Relaxed crystal structures

Sc4AgS2 (Cmcm), relaxed in r2SCAN:
{"group": "Cmcm", "cell": {"a": 3.64, "b": 12.046, "c": 12.709}, "sites": [["Sc", "4a", 0, 0, 0], ["Sc", "4c", 0, 0.4311, 0.25], ["Sc", "8f", 0, 0.2708, 0.62], ["Ag", "4c", 0, 0.1091, 0.25], ["S", "8f", 0, 0.3637, 0.0591]]}

Ba3Ag2S4 (C2/c), relaxed in r2SCAN:
{"group": "C2/c", "cell": {"a": 12.91, "b": 10.325, "c": 7.659, "beta": 97.58}, "sites": [["Ba", "8f", 0.1455, 0.1144, 0.6392], ["Ba", "4e", 0, 0.3942, 0.25], ["Ag", "8f", 0.3099, 0.1362, 0.063], ["S", "8f", 0.0887, 0.1697, 0.0214], ["S", "8f", 0.3293, 0.0777, 0.4014]]}

Ag7TaS6 (Pc), relaxed in r2SCAN:
{"group": "Pc", "cell": {"a": 7.75, "b": 7.264, "c": 13.249, "beta": 126.58}, "sites": [["Ag", "2a", 0, 0.0147, 0], ["Ag", "2a", 0.0302, 0.4277, 0.9606], ["Ag", "2a", 0.2802, 0.4695, 0.7588], ["Ag", "2a", 0.4436, 0.1406, 0.9361], ["Ag", "2a", 0.6183, 0.2134, 0.7972], ["Ag", "2a", 0.8293, 0.344, 0.5662], ["Ag", "2a", 0.9599, 0.0347, 0.1987], ["Ta", "2a", 0.5727, 0.2479, 0.2615], ["S", "2a", 0.4624, 0.2341, 0.3892], ["S", "2a", 0.4212, 0.0115, 0.1198], ["S", "2a", 0.443, 0.4931, 0.6381], ["S", "2a", 0.8188, 0.273, 0.0325], ["S", "2a", 0.9391, 0.2471, 0.3629], ["S", "2a", 1.0669, 0.2691, 0.7964]]}

Ag7TaS6 (Pc), relaxed in r2SCANh:
{"group": "Pc", "cell": {"a": 7.687, "b": 7.312, "c": 13.247, "beta": 126.16}, "sites": [["Ag", "2a", 0, 0.0177, 0], ["Ag", "2a", 0.0257, 0.4294, 0.964], ["Ag", "2a", 0.2685, 0.4696, 0.7601], ["Ag", "2a", 0.4252, 0.1305, 0.9289], ["Ag", "2a", 0.612, 0.2135, 0.7955], ["Ag", "2a", 0.8011, 0.3775, 0.5739], ["Ag", "2a", 0.9404, 0.0302, 0.1934], ["Ta", "2a", 0.5646, 0.2499, 0.2616], ["S", "2a", 0.4559, 0.2372, 0.3902], ["S", "2a", 0.4181, 0.014, 0.1217], ["S", "2a", 0.4364, 0.4923, 0.6398], ["S", "2a", 0.8034, 0.266, 0.0285], ["S", "2a", 0.9305, 0.2485, 0.3643], ["S", "2a", 0.0517, 0.2672, 0.7952]]}
